Relaxed structures: P-4m2 InGaSb2(001) [zincblende (100)] on C2/m As2Te3(201)

8 cells of InGaSb2(001) on 3 of As2Te3(201), with [110] along [010]; the film is strained by +2.5% and −4.0% in the plane and +1.0% along its normal. The learned potential PET-MAD placed the film on the substrate, for up to three pairs of terminations. DFT then relaxed up to 6 Å on each side of the interface, with the rest of the substrate held and the rest of the film rigid, and the same atoms of each slab alone.

The interface (48 As, 32 Ga, 32 In, 64 Sb and 72 Te atoms), relaxed in r2SCAN+rVV10:
248
Lattice="-12.0649 0 0 -6.0325 -12.8839 0 0 0 60.48" pbc="T T F"
Te -14.069 -12.171 6.825
Te -10.047 -12.171 6.825
Te -6.025 -12.171 6.825
Te -16.081 -8.785 7.383
Te -12.059 -8.785 7.383
Te -8.037 -8.785 7.383
Te -14.081 -5.152 8.083
Te -10.06 -5.152 8.083
Te -6.038 -5.152 8.083
As -12.053 -1.547 8.128
As -8.032 -1.547 8.128
As -4.01 -1.547 8.128
As -16.088 -11.185 8.668
As -12.067 -11.185 8.668
As -8.045 -11.185 8.668
As -14.078 -8.048 9.264
As -10.057 -8.048 9.264
As -6.035 -8.048 9.264
As -12.061 -4.759 9.865
As -8.04 -4.759 9.865
As -4.018 -4.759 9.865
Te -10.043 -1.137 9.871
Te -6.021 -1.137 9.871
Te -2 -1.137 9.871
Te -14.07 -10.426 10.559
Te -10.048 -10.426 10.559
Te -6.026 -10.426 10.559
Te -12.059 -7.056 11.152
Te -8.038 -7.056 11.152
Te -4.016 -7.056 11.152
Te -10.054 -3.829 12.472
Te -6.032 -3.829 12.472
Te -2.011 -3.829 12.472
Te -12.065 -0.462 13.114
Te -8.043 -0.462 13.114
Te -4.022 -0.462 13.114
As -14.076 -6.161 13.71
As -10.054 -6.161 13.71
As -6.032 -6.161 13.71
Te -16.087 -9.829 13.856
Te -12.065 -9.829 13.856
Te -8.043 -9.829 13.856
As -12.065 -2.903 14.392
As -8.043 -2.903 14.392
As -4.022 -2.903 14.392
As -16.087 -12.614 14.964
As -12.065 -12.614 14.964
As -8.043 -12.614 14.964
Te -12.065 -5.688 15.501
Te -8.043 -5.688 15.501
Te -4.022 -5.688 15.501
As -14.076 -9.356 15.646
As -10.054 -9.356 15.646
As -6.032 -9.356 15.646
Te -10.054 -2.171 16.242
Te -6.032 -2.171 16.242
Te -2.011 -2.171 16.242
Te -14.076 -11.688 16.885
Te -10.054 -11.688 16.885
Te -6.032 -11.688 16.885
Te -12.065 -8.456 18.152
Te -8.043 -8.456 18.152
Te -4.022 -8.456 18.152
Te -14.076 -5.089 18.795
Te -10.054 -5.089 18.795
Te -6.032 -5.089 18.795
As -16.087 -10.788 19.391
As -12.065 -10.788 19.391
As -8.043 -10.788 19.391
Te -12.065 -1.572 19.536
Te -8.043 -1.572 19.536
Te -4.022 -1.572 19.536
As -14.076 -7.53 20.073
As -10.054 -7.53 20.073
As -6.032 -7.53 20.073
As -12.065 -4.357 20.645
As -8.043 -4.357 20.645
As -4.022 -4.357 20.645
Te -14.076 -10.315 21.182
Te -10.054 -10.315 21.182
Te -6.032 -10.315 21.182
As -10.054 -1.099 21.327
As -6.032 -1.099 21.327
As -2.011 -1.099 21.327
Te -12.065 -6.798 21.923
Te -8.043 -6.798 21.923
Te -4.022 -6.798 21.923
Te -10.054 -3.431 22.566
Te -6.032 -3.431 22.566
Te -2.011 -3.431 22.566
Te -0.087 -0.141 23.841
Te -7.995 -0.211 23.868
Te -4.033 -0.173 23.899
Te -16.078 -9.684 24.353
Te -12.032 -9.7 24.541
Te -8.064 -9.583 24.663
Te -14.206 -6.232 24.964
Te -10.102 -6.214 25.052
As -12.081 -2.486 25.116
As -8.055 -2.524 25.147
As -4.024 -2.488 25.16
As -8.021 -12.17 25.647
Te -6.104 -5.953 25.579
As -16.004 -12.08 25.718
As -12.159 -12.17 25.933
As -14.149 -8.762 25.989
As -10.192 -8.937 26.405
As -12.242 -5.544 26.574
As -6.174 -8.804 26.683
As -8.347 -5.526 26.906
Te -10.087 -2.02 26.894
Te -1.996 -2.014 26.911
Te -6.053 -2.02 26.96
Te -14.169 -11.418 27.586
Te -5.959 -11.383 27.578
Te -10.173 -11.325 27.794
As -4.708 -5.447 27.766
Te -12.291 -7.644 28.148
Te -3.98 -7.921 28.441
Te -8.037 -7.781 28.493
Ga -6.393 -5.657 29.638
Ga -11.696 -11.912 30.159
Ga -5.923 -11.969 30.344
Ga -11.833 -5.93 30.309
Sb -13.482 -3.948 30.475
Sb -7.855 -3.738 30.625
Sb -4.167 -1.09 30.61
Sb -10.208 -0.957 30.577
Sb -7.78 -10.254 30.816
Sb -13.545 -10.21 30.794
Sb -4.689 -7.101 31.087
Sb -9.994 -7.468 31.159
In -5.944 -2.492 32.349
In -14.865 -12.145 32.44
In -11.883 -2.451 32.364
In -8.983 -12.234 32.519
In -2.705 -5.498 32.469
In -8.774 -5.455 32.648
In -6.017 -9.075 32.651
In -11.901 -8.907 32.663
Sb -16.357 -10.553 34.24
Sb -4.393 -4.015 34.184
Sb -7.332 -0.853 34.206
Sb -1.295 -0.862 34.199
Sb -10.358 -10.536 34.284
Sb -13.435 -7.221 34.251
Sb -7.348 -7.223 34.284
Sb -10.451 -3.975 34.272
Ga -11.892 -12.091 35.733
Ga -5.859 -12.091 35.733
Ga -14.908 -8.87 35.733
Ga -8.876 -8.87 35.733
Ga -11.892 -5.649 35.733
Ga -5.859 -5.649 35.733
Ga -8.876 -2.429 35.733
Ga -2.843 -2.429 35.733
Sb -13.4 -10.481 37.234
Sb -7.367 -10.481 37.234
Sb -10.384 -7.26 37.234
Sb -4.351 -7.26 37.234
Sb -13.4 -4.039 37.234
Sb -7.367 -4.039 37.234
Sb -10.384 -0.818 37.234
Sb -4.351 -0.818 37.234
In -14.908 -12.091 38.958
In -8.876 -12.091 38.958
In -11.892 -8.87 38.958
In -5.859 -8.87 38.958
In -8.876 -5.649 38.958
In -2.843 -5.649 38.958
In -11.892 -2.429 38.958
In -5.859 -2.429 38.958
Sb -16.416 -10.481 40.682
Sb -10.384 -10.481 40.682
Sb -13.4 -7.26 40.682
Sb -7.367 -7.26 40.682
Sb -10.384 -4.039 40.682
Sb -4.351 -4.039 40.682
Sb -7.367 -0.818 40.682
Sb -1.335 -0.818 40.682
Ga -11.892 -12.091 42.183
Ga -5.859 -12.091 42.183
Ga -14.908 -8.87 42.183
Ga -8.876 -8.87 42.183
Ga -11.892 -5.649 42.183
Ga -5.859 -5.649 42.183
Ga -8.876 -2.429 42.183
Ga -2.843 -2.429 42.183
Sb -13.4 -10.481 43.684
Sb -7.367 -10.481 43.684
Sb -10.384 -7.26 43.684
Sb -4.351 -7.26 43.684
Sb -13.4 -4.039 43.684
Sb -7.367 -4.039 43.684
Sb -10.384 -0.818 43.684
Sb -4.351 -0.818 43.684
In -14.908 -12.091 45.408
In -8.876 -12.091 45.408
In -11.892 -8.87 45.408
In -5.859 -8.87 45.408
In -8.876 -5.649 45.408
In -2.843 -5.649 45.408
In -11.892 -2.429 45.408
In -5.859 -2.429 45.408
Sb -16.416 -10.481 47.132
Sb -10.384 -10.481 47.132
Sb -13.4 -7.26 47.132
Sb -7.367 -7.26 47.132
Sb -10.384 -4.039 47.132
Sb -4.351 -4.039 47.132
Sb -7.367 -0.818 47.132
Sb -1.335 -0.818 47.132
Ga -11.892 -12.091 48.633
Ga -5.859 -12.091 48.633
Ga -14.908 -8.87 48.633
Ga -8.876 -8.87 48.633
Ga -11.892 -5.649 48.633
Ga -5.859 -5.649 48.633
Ga -8.876 -2.429 48.633
Ga -2.843 -2.429 48.633
Sb -13.408 -10.483 50.109
Sb -7.375 -10.483 50.109
Sb -10.368 -7.255 50.113
Sb -4.335 -7.255 50.113
Sb -13.408 -4.041 50.109
Sb -7.375 -4.041 50.109
Sb -10.368 -0.813 50.113
Sb -4.335 -0.813 50.113
In -11.893 -8.865 51.84
In -5.86 -8.865 51.84
In -11.893 -2.423 51.84
In -5.86 -2.423 51.84
In -14.909 -12.083 51.871
In -8.876 -12.083 51.871
In -8.876 -5.641 51.871
In -2.844 -5.641 51.871
Sb -13.173 -7.05 53.65
Sb -7.14 -7.05 53.65
Sb -7.14 -0.608 53.65
Sb -1.108 -0.608 53.65
Sb -16.638 -10.668 53.653
Sb -10.606 -10.668 53.653
Ga -14.903 -8.861 53.677
Ga -8.871 -8.861 53.677
Sb -10.606 -4.226 53.653
Sb -4.573 -4.226 53.653
Ga -8.871 -2.419 53.677
Ga -2.838 -2.419 53.677

The strained slab of P-4m2 InGaSb2(001) [zincblende (100)] alone (32 Ga, 32 In and 64 Sb atoms), relaxed in r2SCAN+rVV10:
128
Lattice="-12.0649 0 0 -6.0325 -12.8839 0 0 0 36" pbc="T T F"
Ga -11.89 -12.082 6.517
Ga -5.858 -12.082 6.517
Sb -13.621 -10.268 6.507
Sb -7.589 -10.268 6.507
Sb -10.162 -7.451 6.505
Sb -4.13 -7.451 6.504
Ga -11.894 -5.638 6.517
Ga -5.862 -5.638 6.516
Sb -13.624 -3.823 6.506
Sb -7.592 -3.824 6.506
Sb -10.159 -1.012 6.505
Sb -4.127 -1.012 6.505
In -14.907 -12.083 8.337
In -8.875 -12.083 8.336
In -11.89 -8.86 8.313
In -5.858 -8.861 8.313
In -8.876 -5.639 8.337
In -2.843 -5.639 8.336
In -11.89 -2.418 8.312
In -5.858 -2.419 8.312
Sb -16.421 -10.468 10.058
Sb -10.388 -10.468 10.059
Sb -13.391 -7.251 10.058
Sb -7.358 -7.252 10.058
Sb -10.389 -4.025 10.059
Sb -4.356 -4.026 10.059
Sb -7.357 -0.811 10.059
Sb -1.325 -0.81 10.059
Ga -11.887 -12.083 11.548
Ga -5.855 -12.083 11.548
Ga -14.904 -8.862 11.548
Ga -8.871 -8.862 11.548
Ga -11.887 -5.641 11.548
Ga -5.855 -5.641 11.548
Ga -8.871 -2.42 11.548
Ga -2.839 -2.42 11.548
Sb -13.396 -10.472 13.049
Sb -7.363 -10.472 13.049
Sb -10.379 -7.251 13.049
Sb -4.347 -7.251 13.049
Sb -13.396 -4.03 13.049
Sb -7.363 -4.03 13.049
Sb -10.379 -0.809 13.049
Sb -4.347 -0.809 13.049
In -14.904 -12.083 14.773
In -8.871 -12.083 14.773
In -11.887 -8.862 14.773
In -5.855 -8.862 14.773
In -8.871 -5.641 14.773
In -2.839 -5.641 14.773
In -11.887 -2.42 14.773
In -5.855 -2.42 14.773
Sb -16.412 -10.472 16.497
Sb -10.379 -10.472 16.497
Sb -13.396 -7.251 16.497
Sb -7.363 -7.251 16.497
Sb -10.379 -4.03 16.497
Sb -4.347 -4.03 16.497
Sb -7.363 -0.809 16.497
Sb -1.331 -0.809 16.497
Ga -11.887 -12.083 17.999
Ga -5.855 -12.083 17.999
Ga -14.904 -8.862 17.999
Ga -8.871 -8.862 17.999
Ga -11.887 -5.641 17.999
Ga -5.855 -5.641 17.999
Ga -8.871 -2.42 17.999
Ga -2.839 -2.42 17.999
Sb -13.396 -10.472 19.5
Sb -7.363 -10.472 19.5
Sb -10.379 -7.251 19.5
Sb -4.347 -7.251 19.5
Sb -13.396 -4.03 19.5
Sb -7.363 -4.03 19.5
Sb -10.379 -0.809 19.5
Sb -4.347 -0.809 19.5
In -14.904 -12.083 21.224
In -8.871 -12.083 21.224
In -11.887 -8.862 21.224
In -5.855 -8.862 21.224
In -8.871 -5.641 21.224
In -2.839 -5.641 21.224
In -11.887 -2.42 21.224
In -5.855 -2.42 21.224
Sb -16.412 -10.472 22.948
Sb -10.379 -10.472 22.948
Sb -13.396 -7.251 22.948
Sb -7.363 -7.251 22.948
Sb -10.379 -4.03 22.948
Sb -4.347 -4.03 22.948
Sb -7.363 -0.809 22.948
Sb -1.331 -0.809 22.948
Ga -11.887 -12.083 24.449
Ga -5.855 -12.083 24.449
Ga -14.904 -8.862 24.449
Ga -8.871 -8.862 24.449
Ga -11.887 -5.641 24.449
Ga -5.855 -5.641 24.449
Ga -8.871 -2.42 24.449
Ga -2.839 -2.42 24.449
Sb -13.403 -10.475 25.925
Sb -7.371 -10.475 25.925
Sb -10.363 -7.246 25.928
Sb -4.331 -7.246 25.928
Sb -13.403 -4.032 25.925
Sb -7.371 -4.032 25.925
Sb -10.363 -0.804 25.928
Sb -4.331 -0.804 25.928
In -14.904 -12.074 27.687
In -8.872 -12.074 27.687
In -11.888 -8.856 27.656
In -5.856 -8.856 27.656
In -8.872 -5.632 27.687
In -2.84 -5.632 27.687
In -11.888 -2.414 27.656
In -5.856 -2.414 27.656
Sb -16.634 -10.659 29.468
Sb -10.601 -10.659 29.468
Ga -14.899 -8.852 29.493
Ga -8.866 -8.852 29.493
Sb -13.168 -7.041 29.465
Sb -7.136 -7.041 29.465
Sb -10.601 -4.217 29.468
Sb -4.569 -4.217 29.468
Ga -8.866 -2.411 29.493
Ga -2.834 -2.411 29.493
Sb -7.136 -0.599 29.465
Sb -1.103 -0.599 29.465

The interface (48 As, 32 Ga, 32 In, 64 Sb and 72 Te atoms), relaxed in r2SCAN+rVV10:
248
Lattice="-12.0649 0 0 -6.0325 -12.8839 0 0 0 60.48" pbc="T T F"
Te -14.069 -12.171 6.811
Te -10.047 -12.171 6.811
Te -6.025 -12.171 6.811
Te -16.081 -8.785 7.369
Te -12.059 -8.785 7.369
Te -8.037 -8.785 7.369
Te -14.081 -5.152 8.069
Te -10.06 -5.152 8.069
Te -6.038 -5.152 8.069
As -12.053 -1.547 8.114
As -8.032 -1.547 8.114
As -4.01 -1.547 8.114
As -16.088 -11.185 8.654
As -12.067 -11.185 8.654
As -8.045 -11.185 8.654
As -14.078 -8.048 9.25
As -10.057 -8.048 9.25
As -6.035 -8.048 9.25
As -12.061 -4.759 9.851
As -8.04 -4.759 9.851
As -4.018 -4.759 9.851
Te -10.043 -1.137 9.857
Te -6.021 -1.137 9.857
Te -2 -1.137 9.857
Te -14.07 -10.426 10.545
Te -10.048 -10.426 10.545
Te -6.026 -10.426 10.545
Te -12.059 -7.056 11.138
Te -8.038 -7.056 11.138
Te -4.016 -7.056 11.138
Te -10.054 -3.829 12.458
Te -6.032 -3.829 12.458
Te -2.011 -3.829 12.458
Te -12.065 -0.462 13.101
Te -8.043 -0.462 13.101
Te -4.022 -0.462 13.101
As -14.076 -6.161 13.696
As -10.054 -6.161 13.696
As -6.032 -6.161 13.696
Te -16.087 -9.829 13.842
Te -12.065 -9.829 13.842
Te -8.043 -9.829 13.842
As -12.065 -2.903 14.379
As -8.043 -2.903 14.379
As -4.022 -2.903 14.379
As -16.087 -12.614 14.95
As -12.065 -12.614 14.95
As -8.043 -12.614 14.95
Te -12.065 -5.688 15.487
Te -8.043 -5.688 15.487
Te -4.022 -5.688 15.487
As -14.076 -9.356 15.633
As -10.054 -9.356 15.633
As -6.032 -9.356 15.633
Te -10.054 -2.171 16.228
Te -6.032 -2.171 16.228
Te -2.011 -2.171 16.228
Te -14.076 -11.688 16.871
Te -10.054 -11.688 16.871
Te -6.032 -11.688 16.871
Te -12.065 -8.456 18.139
Te -8.043 -8.456 18.139
Te -4.022 -8.456 18.139
Te -14.076 -5.089 18.782
Te -10.054 -5.089 18.782
Te -6.032 -5.089 18.782
As -16.087 -10.788 19.377
As -12.065 -10.788 19.377
As -8.043 -10.788 19.377
Te -12.065 -1.572 19.523
Te -8.043 -1.572 19.523
Te -4.022 -1.572 19.523
As -14.076 -7.53 20.06
As -10.054 -7.53 20.06
As -6.032 -7.53 20.06
As -12.065 -4.357 20.631
As -8.043 -4.357 20.631
As -4.022 -4.357 20.631
Te -14.076 -10.315 21.168
Te -10.054 -10.315 21.168
Te -6.032 -10.315 21.168
As -10.054 -1.099 21.314
As -6.032 -1.099 21.314
As -2.011 -1.099 21.314
Te -12.065 -6.798 21.909
Te -8.043 -6.798 21.909
Te -4.022 -6.798 21.909
Te -10.054 -3.431 22.552
Te -6.032 -3.431 22.552
Te -2.011 -3.431 22.552
Te -8.067 -0.287 23.814
Te -3.954 -0.337 23.912
Te -12.023 -0.212 23.958
Te -12.122 -9.801 24.349
Te -8.074 -9.786 24.516
Te -16.042 -9.611 24.515
As -8.053 -2.58 25.139
Te -6.38 -6.244 25.183
Te -13.855 -5.958 25.269
As -3.986 -2.625 25.298
Te -9.984 -6.073 25.434
As -12.102 -12.239 25.454
As -16.198 -12.172 25.692
As -7.847 -12.216 25.735
As -12.006 -3.013 25.75
As -14.084 -9.01 26.221
As -9.889 -9.14 26.373
As -5.949 -8.829 26.405
Te -6.063 -2.108 26.936
As -3.738 -5.497 26.995
As -12.001 -5.237 26.961
As -8.03 -5.814 27.147
Te -9.911 -1.988 27.074
Te -2.005 -2.04 27.192
Te -10.119 -11.543 27.58
Te -5.941 -11.412 27.637
Te -13.979 -11.323 27.552
Te -4.004 -7.798 28.205
Te -8.051 -8.3 28.255
In -2.77 -4.602 29.353
Te -11.417 -7.566 29.635
In -8.629 -11.121 29.98
In -15.029 -11.372 30.292
In -9.314 -5.305 30.362
Sb -4.564 -2.963 30.83
Sb -10.746 -2.991 30.865
Sb -7.097 -0.408 30.874
Sb -0.988 -0.286 30.937
Sb -4.812 -9.47 31.02
Sb -6.982 -6.646 31.043
Sb -13.47 -6.36 31.195
Sb -10.397 -9.516 31.458
Ga -2.859 -1.597 32.393
Ga -15.074 -8.171 32.536
Ga -5.77 -4.718 32.482
Ga -8.876 -1.715 32.455
Ga -12.102 -11.466 32.576
Ga -5.86 -11.402 32.593
Ga -11.889 -4.676 32.611
Ga -8.66 -7.895 32.722
Sb -13.437 -9.659 34.026
Sb -4.347 -6.401 34.031
Sb -7.359 -3.237 34.04
Sb -10.3 -0.068 34.05
Sb -4.314 -0.001 34.015
Sb -7.317 -9.725 34.1
Sb -10.401 -6.382 34.068
Sb -13.481 -3.146 34.065
In -14.905 -11.266 35.769
In -8.873 -11.266 35.769
In -11.889 -8.045 35.769
In -5.856 -8.045 35.769
In -8.873 -4.824 35.769
In -2.84 -4.824 35.769
In -11.889 -1.603 35.769
In -5.856 -1.603 35.769
Sb -13.397 -12.877 37.493
Sb -7.365 -12.877 37.493
Sb -16.413 -9.656 37.493
Sb -10.381 -9.656 37.493
Sb -13.397 -6.435 37.493
Sb -7.365 -6.435 37.493
Sb -10.381 -3.214 37.493
Sb -4.348 -3.214 37.493
Ga -11.889 -11.266 38.994
Ga -5.856 -11.266 38.994
Ga -14.905 -8.045 38.994
Ga -8.873 -8.045 38.994
Ga -11.889 -4.824 38.994
Ga -5.856 -4.824 38.994
Ga -8.873 -1.603 38.994
Ga -2.84 -1.603 38.994
Sb -16.413 -12.877 40.495
Sb -10.381 -12.877 40.495
Sb -13.397 -9.656 40.495
Sb -7.365 -9.656 40.495
Sb -10.381 -6.435 40.495
Sb -4.348 -6.435 40.495
Sb -13.397 -3.214 40.495
Sb -7.365 -3.214 40.495
In -14.905 -11.266 42.219
In -8.873 -11.266 42.219
In -11.889 -8.045 42.219
In -5.856 -8.045 42.219
In -8.873 -4.824 42.219
In -2.84 -4.824 42.219
In -11.889 -1.603 42.219
In -5.856 -1.603 42.219
Sb -13.397 -12.877 43.943
Sb -7.365 -12.877 43.943
Sb -16.413 -9.656 43.943
Sb -10.381 -9.656 43.943
Sb -13.397 -6.435 43.943
Sb -7.365 -6.435 43.943
Sb -10.381 -3.214 43.943
Sb -4.348 -3.214 43.943
Ga -11.889 -11.266 45.444
Ga -5.856 -11.266 45.444
Ga -14.905 -8.045 45.444
Ga -8.873 -8.045 45.444
Ga -11.889 -4.824 45.444
Ga -5.856 -4.824 45.444
Ga -8.873 -1.603 45.444
Ga -2.84 -1.603 45.444
Sb -16.413 -12.877 46.945
Sb -10.381 -12.877 46.945
Sb -13.397 -9.656 46.945
Sb -7.365 -9.656 46.945
Sb -10.381 -6.435 46.945
Sb -4.348 -6.435 46.945
Sb -13.397 -3.214 46.945
Sb -7.365 -3.214 46.945
In -14.905 -11.266 48.669
In -8.873 -11.266 48.669
In -11.889 -8.045 48.669
In -5.856 -8.045 48.669
In -8.873 -4.824 48.669
In -2.84 -4.824 48.669
In -11.889 -1.603 48.669
In -5.856 -1.603 48.669
Sb -16.436 -9.644 50.382
Sb -10.403 -9.644 50.382
Sb -13.374 -6.447 50.383
Sb -7.341 -6.447 50.383
Sb -10.403 -3.202 50.382
Sb -4.371 -3.202 50.382
Sb -7.341 -0.004 50.383
Sb -1.309 -0.004 50.383
Ga -11.889 -11.265 51.932
Ga -5.856 -11.265 51.932
Ga -14.909 -8.046 51.909
Ga -8.876 -8.046 51.909
Ga -11.889 -4.823 51.932
Ga -5.856 -4.823 51.932
Ga -8.876 -1.604 51.909
Ga -2.844 -1.604 51.909
Sb -16.069 -12.556 53.473
Sb -10.037 -12.556 53.473
Sb -13.73 -9.967 53.469
Sb -7.698 -9.967 53.469
Sb -10.037 -6.114 53.473
Sb -4.004 -6.114 53.473
Sb -7.698 -3.525 53.469
Sb -1.665 -3.525 53.469
In -11.884 -8.041 53.684
In -5.851 -8.041 53.684
In -11.884 -1.599 53.684
In -5.851 -1.599 53.684

The strained slab of P-4m2 InGaSb2(001) [zincblende (100)] alone (32 Ga, 32 In and 64 Sb atoms), relaxed in r2SCAN+rVV10:
128
Lattice="-12.0649 0 0 -6.0325 -12.8839 0 0 0 36" pbc="T T F"
In -14.926 -11.271 6.433
In -8.893 -11.271 6.442
In -8.893 -4.829 6.437
In -2.861 -4.831 6.438
Sb -10.743 -9.345 6.722
Sb -4.711 -9.345 6.719
Sb -13.073 -6.755 6.72
Sb -7.04 -6.752 6.72
Sb -10.744 -2.903 6.723
Sb -4.71 -2.904 6.719
Sb -7.04 -0.311 6.718
Sb -1.008 -0.311 6.721
Ga -11.909 -11.27 8.317
Ga -5.874 -11.27 8.316
Ga -14.924 -8.051 8.291
Ga -8.891 -8.049 8.291
Ga -11.909 -4.83 8.317
Ga -5.875 -4.828 8.317
Ga -8.89 -1.607 8.291
Ga -2.859 -1.609 8.291
Sb -16.413 -12.873 9.832
Sb -10.38 -12.873 9.832
Sb -13.431 -9.664 9.833
Sb -7.399 -9.664 9.832
Sb -10.38 -6.431 9.833
Sb -4.348 -6.431 9.832
Sb -13.431 -3.222 9.833
Sb -7.399 -3.222 9.833
In -14.923 -11.267 11.544
In -8.89 -11.267 11.544
In -11.906 -8.046 11.544
In -5.874 -8.046 11.544
In -8.89 -4.825 11.544
In -2.858 -4.825 11.544
In -11.907 -1.604 11.544
In -5.874 -1.604 11.544
Sb -13.415 -12.878 13.268
Sb -7.382 -12.878 13.268
Sb -16.431 -9.657 13.268
Sb -10.398 -9.657 13.268
Sb -13.415 -6.436 13.268
Sb -7.382 -6.436 13.268
Sb -10.398 -3.215 13.268
Sb -4.366 -3.215 13.268
Ga -11.906 -11.267 14.769
Ga -5.874 -11.267 14.769
Ga -14.923 -8.046 14.769
Ga -8.89 -8.046 14.769
Ga -11.906 -4.825 14.769
Ga -5.874 -4.825 14.769
Ga -8.89 -1.604 14.769
Ga -2.858 -1.604 14.769
Sb -16.431 -12.878 16.27
Sb -10.398 -12.878 16.27
Sb -13.415 -9.657 16.27
Sb -7.382 -9.657 16.27
Sb -10.398 -6.436 16.27
Sb -4.366 -6.436 16.27
Sb -13.415 -3.215 16.27
Sb -7.382 -3.215 16.27
In -14.923 -11.267 17.994
In -8.89 -11.267 17.994
In -11.906 -8.046 17.994
In -5.874 -8.046 17.994
In -8.89 -4.825 17.994
In -2.858 -4.825 17.994
In -11.907 -1.604 17.994
In -5.874 -1.604 17.994
Sb -13.415 -12.878 19.718
Sb -7.382 -12.878 19.718
Sb -16.431 -9.657 19.718
Sb -10.398 -9.657 19.718
Sb -13.415 -6.436 19.718
Sb -7.382 -6.436 19.718
Sb -10.398 -3.215 19.718
Sb -4.366 -3.215 19.718
Ga -11.906 -11.267 21.22
Ga -5.874 -11.267 21.22
Ga -14.923 -8.046 21.22
Ga -8.89 -8.046 21.22
Ga -11.906 -4.825 21.22
Ga -5.874 -4.825 21.22
Ga -8.89 -1.604 21.22
Ga -2.858 -1.604 21.22
Sb -16.431 -12.878 22.721
Sb -10.398 -12.878 22.721
Sb -13.415 -9.657 22.721
Sb -7.382 -9.657 22.721
Sb -10.398 -6.436 22.721
Sb -4.366 -6.436 22.721
Sb -13.415 -3.215 22.721
Sb -7.382 -3.215 22.721
In -14.923 -11.267 24.445
In -8.89 -11.267 24.445
In -11.906 -8.046 24.445
In -5.874 -8.046 24.445
In -8.89 -4.825 24.445
In -2.858 -4.825 24.445
In -11.907 -1.604 24.445
In -5.874 -1.604 24.445
Sb -16.453 -9.645 26.157
Sb -10.421 -9.645 26.157
Sb -13.391 -6.448 26.158
Sb -7.359 -6.448 26.158
Sb -10.421 -3.203 26.157
Sb -4.388 -3.203 26.157
Sb -7.359 -0.006 26.158
Sb -1.326 -0.006 26.158
Ga -11.906 -11.266 27.707
Ga -5.874 -11.266 27.707
Ga -14.926 -8.047 27.684
Ga -8.894 -8.047 27.684
Ga -11.906 -4.824 27.707
Ga -5.874 -4.824 27.707
Ga -8.894 -1.605 27.684
Ga -2.861 -1.605 27.684
Sb -16.087 -12.557 29.249
Sb -10.055 -12.557 29.249
Sb -13.748 -9.969 29.244
Sb -7.715 -9.969 29.244
Sb -10.055 -6.115 29.249
Sb -4.022 -6.115 29.249
Sb -7.715 -3.526 29.244
Sb -1.683 -3.526 29.244
In -11.901 -8.043 29.459
In -5.869 -8.043 29.459
In -11.901 -1.601 29.459
In -5.869 -1.601 29.459
